Relaxed structures: Pm-3m MgPd(100) on I4/mmm Sr4As2O(001)

5 cells of MgPd(100) on 2 of Sr4As2O(001), with [02-1] along [1-10]; the film is strained by −2.6% and −2.6% in the plane and +4.5% along its normal. The learned potential PET-MAD placed the film on the substrate, for up to three pairs of terminations. DFT then relaxed up to 6 Å on each side of the interface, with the rest of the substrate held and the rest of the film rigid, and the same atoms of each slab alone.

The interface (12 As, 20 Mg, 6 O, 20 Pd and 24 Sr atoms), relaxed in r2SCAN+rVV10:
82
Lattice="4.8388 4.8388 0 -4.8388 4.8388 0 0 0 50.4" pbc="T T F"
Sr 0.001 0.007 7.663
Sr 0.001 4.846 7.663
As 2.416 2.415 8.197
As 2.416 7.254 8.197
O 0 4.838 10.268
O 0 9.676 10.268
Sr -0.003 2.42 10.396
Sr -2.421 4.838 10.394
Sr 2.418 4.838 10.394
Sr -0.003 7.259 10.396
As -2.419 2.419 12.652
As 2.419 2.419 12.652
Sr 0 0 13.262
Sr 0 4.839 13.262
Sr -2.419 2.419 15.764
Sr 2.419 2.419 15.764
As 0 0 16.374
As 0 4.839 16.374
O -2.419 2.419 18.589
Sr 0 2.419 18.589
O 2.419 2.419 18.589
Sr -2.419 4.839 18.589
Sr 2.419 4.839 18.589
Sr 0 7.258 18.589
As 0 0 20.803
As 0 4.839 20.803
Sr -2.419 2.419 21.413
Sr 2.419 2.419 21.413
Sr 0 0 23.915
Sr 0 4.839 23.915
As -2.419 2.419 24.525
As 2.419 2.419 24.525
O 0.004 4.834 26.601
O 0.001 9.673 26.609
Sr 0.119 2.42 26.704
Sr -2.411 4.72 26.737
Sr 2.416 4.949 26.665
Sr -0.109 7.247 26.699
As -2.406 2.42 28.986
As -2.399 7.246 28.982
Sr 4.747 4.814 29.302
Sr 0.067 4.836 29.423
Pd 1.268 2.804 31.374
Pd -1.935 3.844 31.401
Pd 2.201 5.979 31.364
Pd -0.857 6.953 31.387
Pd -4.595 4.918 31.895
Mg 0.186 4.885 32.916
Mg -0.79 2.095 33.07
Mg 3.004 3.951 33.062
Mg -2.593 5.879 33.119
Mg 1.137 7.697 33.115
Pd 1.149 2.97 34.711
Pd -1.741 3.938 34.727
Pd -4.653 4.903 34.74
Pd 2.123 5.853 34.723
Pd -0.767 6.835 34.742
Mg -0.778 1.996 36.369
Mg 3.094 3.932 36.372
Mg 0.191 4.897 36.367
Mg -2.716 5.87 36.373
Mg 1.162 7.806 36.375
Pd 1.158 2.965 38.071
Pd -1.745 3.933 38.071
Pd -4.648 4.9 38.071
Pd 2.126 5.868 38.071
Pd -0.777 6.836 38.071
Mg -0.778 1.997 39.685
Mg 3.093 3.933 39.685
Mg 0.19 4.901 39.685
Mg -2.713 5.868 39.685
Mg 1.158 7.804 39.685
Pd 1.158 2.966 41.357
Pd -1.745 3.934 41.357
Pd -4.649 4.902 41.357
Pd 2.126 5.869 41.357
Pd -0.778 6.837 41.357
Mg -0.78 2 42.894
Mg 3.091 3.936 42.894
Mg 0.188 4.904 42.894
Mg -2.716 5.871 42.894
Mg 1.155 7.807 42.894

The strained slab of Pm-3m MgPd(100) alone (20 Mg and 20 Pd atoms), relaxed in r2SCAN+rVV10:
40
Lattice="4.8388 4.8388 0 -4.8388 4.8388 0 0 0 25.6" pbc="T T F"
Pd 1.166 2.963 7.087
Pd -1.739 3.931 7.087
Pd -4.64 4.899 7.087
Pd 2.133 5.868 7.087
Pd -0.77 6.835 7.087
Mg -0.77 1.996 8.589
Mg 3.101 3.932 8.588
Mg 0.198 4.899 8.588
Mg -2.706 5.867 8.59
Mg 1.165 7.803 8.59
Pd 1.165 2.964 10.271
Pd -1.737 3.931 10.271
Pd -4.641 4.899 10.272
Pd 2.133 5.867 10.271
Pd -0.77 6.835 10.271
Mg -0.77 1.996 11.895
Mg 3.101 3.931 11.895
Mg 0.198 4.899 11.895
Mg -2.706 5.867 11.895
Mg 1.165 7.802 11.895
Pd 1.166 2.963 13.579
Pd -1.738 3.931 13.579
Pd -4.641 4.899 13.579
Pd 2.133 5.867 13.579
Pd -0.77 6.834 13.579
Mg -0.771 1.996 15.194
Mg 3.1 3.931 15.194
Mg 0.197 4.899 15.194
Mg -2.706 5.867 15.194
Mg 1.165 7.802 15.194
Pd 1.165 2.964 16.866
Pd -1.738 3.932 16.866
Pd -4.641 4.9 16.866
Pd 2.133 5.868 16.866
Pd -0.77 6.835 16.866
Mg -0.773 1.999 18.403
Mg 3.098 3.934 18.403
Mg 0.195 4.902 18.403
Mg -2.708 5.87 18.403
Mg 1.163 7.805 18.403

The interface (12 As, 20 Mg, 6 O, 20 Pd and 24 Sr atoms), relaxed in r2SCAN+rVV10:
82
Lattice="4.8388 4.8388 0 -4.8388 4.8388 0 0 0 50.4" pbc="T T F"
Sr 0.001 0.007 7.404
Sr 0.001 4.846 7.404
As 2.416 2.415 7.937
As 2.416 7.254 7.937
O 0 4.838 10.008
O 0 9.676 10.008
Sr -0.003 2.42 10.137
Sr -2.421 4.838 10.134
Sr 2.418 4.838 10.134
Sr -0.003 7.259 10.137
As -2.419 2.419 12.393
As 2.419 2.419 12.393
Sr 0 0 13.003
Sr 0 4.839 13.003
Sr -2.419 2.419 15.505
Sr 2.419 2.419 15.505
As 0 0 16.114
As 0 4.839 16.114
O -2.419 2.419 18.329
Sr 0 2.419 18.329
O 2.419 2.419 18.329
Sr -2.419 4.839 18.329
Sr 2.419 4.839 18.329
Sr 0 7.258 18.329
As 0 0 20.544
As 0 4.839 20.544
Sr -2.419 2.419 21.154
Sr 2.419 2.419 21.154
Sr 0 0 23.656
Sr 0 4.839 23.656
As -2.419 2.419 24.266
As 2.419 2.419 24.266
O 0.001 0.002 26.395
Sr 0.055 2.417 26.44
Sr -2.423 4.784 26.435
O 0 4.84 26.419
Sr 2.423 4.893 26.436
Sr -0.054 7.263 26.431
As -2.414 7.262 28.694
As 2.416 7.255 28.694
Sr -4.835 4.837 29.112
Sr -0.003 4.853 29.074
Mg 2.046 5.892 31.726
Mg -0.984 6.947 31.741
Mg 0.969 2.862 31.765
Mg -2.04 3.94 31.778
Mg -0.002 0.068 32.239
Pd 0.006 4.916 33.136
Pd -1.008 2.063 33.473
Pd 2.836 3.908 33.461
Pd -2.845 5.915 33.474
Pd 0.999 7.744 33.462
Mg 0.936 2.992 35.088
Mg -1.922 3.969 35.087
Mg 1.916 5.847 35.087
Mg -0.942 6.83 35.085
Mg -0.003 0.067 35.156
Pd -0.978 2.017 36.745
Pd 2.888 3.935 36.747
Pd -2.894 5.883 36.745
Pd 0.971 7.799 36.746
Pd -0.004 4.909 36.762
Mg -0.004 0.07 38.43
Mg 0.964 2.973 38.43
Mg -1.939 3.941 38.43
Mg 1.932 5.876 38.43
Mg -0.971 6.844 38.43
Pd -0.97 2.005 40.031
Pd 2.901 3.941 40.031
Pd -0.002 4.909 40.031
Pd -2.905 5.876 40.031
Pd 0.966 7.812 40.031
Mg -0.004 0.069 41.702
Mg 0.964 2.972 41.702
Mg -1.939 3.94 41.702
Mg 1.932 5.875 41.702
Mg -0.971 6.843 41.702
Pd -0.972 2.004 43.189
Pd 2.899 3.939 43.189
Pd -0.004 4.907 43.189
Pd -2.907 5.875 43.189
Pd 0.964 7.811 43.189

The strained slab of Pm-3m MgPd(100) alone (20 Mg and 20 Pd atoms), relaxed in r2SCAN+rVV10:
40
Lattice="4.8388 4.8388 0 -4.8388 4.8388 0 0 0 25.6" pbc="T T F"
Mg -0.003 0.066 7.067
Mg 0.965 2.969 7.068
Mg -1.938 3.937 7.068
Mg 1.933 5.872 7.068
Mg -0.971 6.84 7.067
Pd -0.97 2.001 8.625
Pd 2.901 3.937 8.625
Pd -0.003 4.904 8.626
Pd -2.906 5.872 8.626
Pd 0.965 7.808 8.625
Mg -0.003 0.065 10.319
Mg 0.965 2.969 10.319
Mg -1.938 3.936 10.319
Mg 1.933 5.872 10.319
Mg -0.971 6.84 10.319
Pd -0.971 2 11.974
Pd 2.901 3.936 11.974
Pd -0.003 4.904 11.974
Pd -2.906 5.872 11.974
Pd 0.965 7.807 11.974
Mg -0.003 0.065 13.649
Mg 0.965 2.968 13.649
Mg -1.938 3.936 13.649
Mg 1.932 5.872 13.649
Mg -0.971 6.839 13.649
Pd -0.969 2.001 15.25
Pd 2.902 3.936 15.25
Pd -0.001 4.904 15.25
Pd -2.905 5.872 15.25
Pd 0.966 7.807 15.25
Mg -0.003 0.064 16.922
Mg 0.965 2.967 16.922
Mg -1.939 3.935 16.922
Mg 1.932 5.871 16.922
Mg -0.971 6.838 16.922
Pd -0.971 1.999 18.408
Pd 2.9 3.935 18.408
Pd -0.004 4.903 18.408
Pd -2.907 5.87 18.408
Pd 0.964 7.806 18.408
